Relaxed structures: P4/nmm LaOCl(001) on P4/nmm Bi2OS2(001)

5 cells of LaOCl(001) on 5 of Bi2OS2(001), with [1-20] along [120]; the film is strained by −3.6% and −3.6% in the plane and +4.4% along its normal. The learned potential PET-MAD placed the film on the substrate, for up to three pairs of terminations. DFT then relaxed up to 6 Å on each side of the interface, with the rest of the substrate held and the rest of the film rigid, and the same atoms of each slab alone.

The interface (40 Bi, 30 Cl, 30 La, 50 O and 40 S atoms), relaxed in r2SCAN+rVV10:
190
Lattice="3.9508 7.9017 0 -7.9017 3.9508 0 0 0 61.44" pbc="T T F"
S -3.947 1.98 6.833
S 0.004 1.979 6.833
S -3.947 5.93 6.833
S 0.004 5.93 6.833
S -3.947 9.881 6.833
Bi -5.934 3.952 7.176
Bi -1.984 3.952 7.176
Bi 1.967 3.952 7.176
Bi -1.984 7.903 7.176
Bi 1.967 7.903 7.176
S -5.926 3.952 9.662
S -1.975 3.952 9.662
S 1.976 3.952 9.662
S -1.975 7.903 9.662
S 1.976 7.903 9.662
Bi -3.951 1.975 10.997
Bi 0 1.975 10.997
Bi -3.951 5.926 10.997
Bi 0 5.926 10.997
Bi -3.951 9.877 10.997
O 0 0 12.252
O -1.975 1.975 12.252
O -3.951 3.951 12.252
O 0 3.951 12.252
O -5.926 5.926 12.252
O -1.975 5.926 12.252
O 1.975 5.926 12.252
O -3.951 7.902 12.252
O 0 7.902 12.252
O -1.975 9.877 12.252
Bi -5.926 3.951 13.506
Bi -1.975 3.951 13.506
Bi 1.975 3.951 13.506
Bi -1.975 7.902 13.506
Bi 1.975 7.902 13.506
S -3.951 1.975 14.858
S 0 1.975 14.858
S -3.951 5.926 14.858
S 0 5.926 14.858
S -3.951 9.877 14.858
Bi -3.951 1.975 17.361
Bi 0 1.975 17.361
Bi -3.951 5.926 17.361
Bi 0 5.926 17.361
Bi -3.951 9.877 17.361
S -5.926 3.951 17.723
S -1.975 3.951 17.723
S 1.975 3.951 17.723
S -1.975 7.902 17.723
S 1.975 7.902 17.723
S -3.951 1.975 20.7
S 0 1.975 20.7
S -3.951 5.926 20.7
S 0 5.926 20.7
S -3.951 9.877 20.7
Bi -5.926 3.951 21.062
Bi -1.975 3.951 21.062
Bi 1.975 3.951 21.062
Bi -1.975 7.902 21.062
Bi 1.975 7.902 21.062
S -5.926 3.951 23.565
S -1.975 3.951 23.565
S 1.975 3.951 23.565
S -1.975 7.902 23.565
S 1.975 7.902 23.565
Bi -3.951 1.975 24.917
Bi 0 1.975 24.917
Bi -3.951 5.926 24.917
Bi 0 5.926 24.917
Bi -3.951 9.877 24.917
O 0 0 26.172
O -1.975 1.975 26.172
O -3.951 3.951 26.172
O 0 3.951 26.172
O -5.926 5.926 26.172
O -1.975 5.926 26.172
O 1.975 5.926 26.172
O -3.951 7.902 26.172
O 0 7.902 26.172
O -1.975 9.877 26.172
Bi -5.926 3.951 27.427
Bi -1.975 3.951 27.427
Bi 1.975 3.951 27.427
Bi -1.975 7.902 27.427
Bi 1.975 7.902 27.427
S -3.975 1.994 28.738
S 0.026 1.997 28.734
S -0.018 5.902 28.74
S -3.925 9.854 28.735
S -3.954 5.919 28.804
Bi -3.951 1.981 31.221
Bi 0.003 1.966 31.218
Bi -0.012 5.922 31.224
S 1.986 7.919 31.241
Bi -3.96 9.863 31.218
Bi -3.958 5.919 31.285
S -1.962 3.942 31.604
S -5.937 3.966 31.602
S 1.989 3.988 31.609
S -1.938 7.916 31.607
Cl -4.299 3.133 34.74
Cl -1.152 5.563 34.745
Cl -6.729 6.28 34.742
Cl -3.581 8.709 34.745
Cl 1.987 7.896 34.768
La -1.568 2.762 36.175
La -7.104 3.552 36.175
La 1.588 5.136 36.175
La -3.942 5.925 36.187
La -0.78 8.298 36.174
O -0.384 1.181 37.458
O -3.149 1.579 37.458
O 0.011 3.947 37.451
O -2.755 4.345 37.453
O -5.518 4.734 37.45
O 0.402 6.714 37.459
O -2.361 7.109 37.452
O -5.128 7.5 37.454
O -1.965 9.874 37.452
O -4.731 10.267 37.458
La -4.335 3.155 38.732
La -1.175 5.531 38.732
La -6.709 6.317 38.732
La 1.984 7.898 38.733
La -3.548 8.691 38.732
Cl -1.572 2.761 40.123
Cl -7.103 3.551 40.123
Cl 1.589 5.131 40.123
Cl -3.942 5.922 40.123
Cl -0.782 8.292 40.123
Cl -4.338 3.158 42
Cl -1.177 5.528 42
Cl -6.708 6.319 42
Cl 1.984 7.899 42
Cl -3.547 8.689 42
La -1.574 2.763 43.378
La -7.105 3.553 43.378
La 1.587 5.133 43.378
La -3.945 5.924 43.378
La -0.784 8.294 43.378
O -0.389 1.182 44.658
O -3.155 1.578 44.656
O 0.006 3.948 44.656
O -2.759 4.343 44.658
O -5.525 4.738 44.656
O 0.401 6.714 44.658
O -2.365 7.109 44.656
O -5.13 7.504 44.658
O -1.969 9.874 44.658
O -4.735 10.27 44.656
La -4.339 3.159 45.936
La -1.178 5.53 45.936
La -6.709 6.32 45.936
La 1.983 7.9 45.936
La -3.549 8.69 45.936
Cl -1.572 2.761 47.316
Cl -7.103 3.551 47.316
Cl 1.589 5.131 47.316
Cl -3.942 5.922 47.316
Cl -0.782 8.292 47.316
Cl -4.338 3.158 49.193
Cl -1.177 5.528 49.193
Cl -6.708 6.319 49.193
Cl 1.984 7.899 49.193
Cl -3.547 8.689 49.193
La -1.571 2.765 50.587
La -7.102 3.555 50.587
La 1.59 5.135 50.587
La -3.941 5.926 50.587
La -0.781 8.296 50.587
O -0.383 1.183 51.863
O -3.15 1.579 51.862
O 0.011 3.949 51.862
O -2.753 4.344 51.863
O -5.52 4.739 51.862
O 0.408 6.714 51.863
O -2.36 7.11 51.862
O -5.124 7.504 51.863
O -1.963 9.875 51.863
O -4.73 10.27 51.862
La -4.335 3.16 53.141
La -1.175 5.53 53.141
La -6.706 6.32 53.141
La 1.986 7.901 53.141
La -3.545 8.691 53.141
Cl -1.569 2.763 54.607
Cl -7.1 3.553 54.607
Cl 1.592 5.134 54.607
Cl -3.939 5.924 54.607
Cl -0.778 8.294 54.607

The strained slab of P4/nmm LaOCl(001) alone (30 Cl, 30 La and 30 O atoms), relaxed in r2SCAN+rVV10:
90
Lattice="3.9508 7.9017 0 -7.9017 3.9508 0 0 0 33.6" pbc="T T F"
Cl -1.176 5.527 6.85
Cl -4.335 3.156 6.85
Cl -6.708 6.317 6.85
Cl 1.987 7.896 6.851
Cl -3.548 8.688 6.85
La -1.571 2.765 8.318
La -7.102 3.554 8.318
La 1.59 5.134 8.318
La -3.941 5.925 8.317
La -0.781 8.295 8.319
O -0.385 1.182 9.596
O -3.15 1.577 9.595
O 0.01 3.948 9.595
O -2.756 4.343 9.596
O -5.521 4.735 9.594
O 0.405 6.713 9.596
O -2.36 7.107 9.594
O -5.127 7.502 9.595
O -1.965 9.872 9.596
O -4.73 10.269 9.596
La -4.337 3.159 10.871
La -1.176 5.528 10.871
La -6.707 6.318 10.871
La 1.985 7.899 10.871
La -3.546 8.689 10.871
Cl -1.572 2.761 12.266
Cl -7.103 3.551 12.266
Cl 1.589 5.131 12.266
Cl -3.942 5.922 12.266
Cl -0.782 8.292 12.266
Cl -4.338 3.158 14.143
Cl -1.177 5.528 14.143
Cl -6.708 6.319 14.143
Cl 1.984 7.899 14.143
Cl -3.547 8.689 14.143
La -1.574 2.763 15.521
La -7.105 3.553 15.521
La 1.587 5.133 15.521
La -3.945 5.924 15.521
La -0.784 8.294 15.521
O -0.389 1.182 16.802
O -3.155 1.578 16.799
O 0.006 3.948 16.799
O -2.759 4.343 16.802
O -5.525 4.738 16.799
O 0.401 6.714 16.802
O -2.365 7.109 16.799
O -5.13 7.504 16.802
O -1.969 9.874 16.802
O -4.735 10.27 16.799
La -4.339 3.159 18.079
La -1.178 5.53 18.079
La -6.709 6.32 18.079
La 1.983 7.9 18.079
La -3.549 8.69 18.079
Cl -1.572 2.761 19.459
Cl -7.103 3.551 19.459
Cl 1.589 5.131 19.459
Cl -3.942 5.922 19.459
Cl -0.782 8.292 19.459
Cl -4.338 3.158 21.336
Cl -1.177 5.528 21.336
Cl -6.708 6.319 21.336
Cl 1.984 7.899 21.336
Cl -3.547 8.689 21.336
La -1.571 2.765 22.731
La -7.102 3.555 22.731
La 1.59 5.135 22.731
La -3.941 5.926 22.731
La -0.781 8.296 22.731
O -0.383 1.183 24.007
O -3.15 1.579 24.006
O 0.011 3.949 24.006
O -2.753 4.344 24.007
O -5.52 4.739 24.006
O 0.408 6.714 24.007
O -2.36 7.11 24.006
O -5.124 7.504 24.007
O -1.963 9.875 24.007
O -4.73 10.27 24.006
La -4.335 3.16 25.284
La -1.175 5.53 25.284
La -6.706 6.32 25.284
La 1.986 7.901 25.284
La -3.545 8.691 25.284
Cl -1.569 2.763 26.75
Cl -7.1 3.553 26.75
Cl 1.592 5.134 26.75
Cl -3.939 5.924 26.75
Cl -0.778 8.294 26.75
